Relaxed surfaces of MgClS3ZnGa (P21/c)

Miller indices refer to the conventional cell with roughly a = 12.7 Å, b = 7.4 Å, c = 6.4 Å, beta = 90.1°. A slab's termination, or an adsorbate's site, needn't be the most stable one. Unless it was free, the lattice is the bulk crystal's, which may come from another functional.

A (100) slab (4 Cl, 4 Ga, 4 Mg, 12 S and 4 Zn atoms), relaxed in r2SCAN:
28
Lattice="6.4773 0 0 0 7.4712 0 0 0 23.3767" pbc="T T F"
S 0.442 0.873 7.147
S 3.681 2.863 7.147
S 0.545 4.742 7.194
S 3.784 6.465 7.194
Zn 2.645 0.921 7.725
Zn 5.884 2.815 7.725
Ga 2.662 4.662 8.09
Ga 5.9 6.545 8.09
Cl 2.726 0.943 10.304
Cl 5.964 2.792 10.304
S 2.65 4.642 10.352
S 5.889 6.564 10.352
Mg 4.813 4.674 11.603
Mg 1.574 6.533 11.603
Mg 4.903 0.938 11.774
Mg 1.665 2.797 11.774
S 0.589 0.907 13.024
S 3.827 2.829 13.024
Cl 0.513 4.679 13.073
Cl 3.752 6.528 13.073
Ga 0.577 0.926 15.287
Ga 3.816 2.809 15.287
Zn 0.593 4.656 15.651
Zn 3.832 6.55 15.651
S 2.693 1.006 16.183
S 5.932 2.729 16.183
S 2.797 4.609 16.229
S 6.035 6.598 16.229
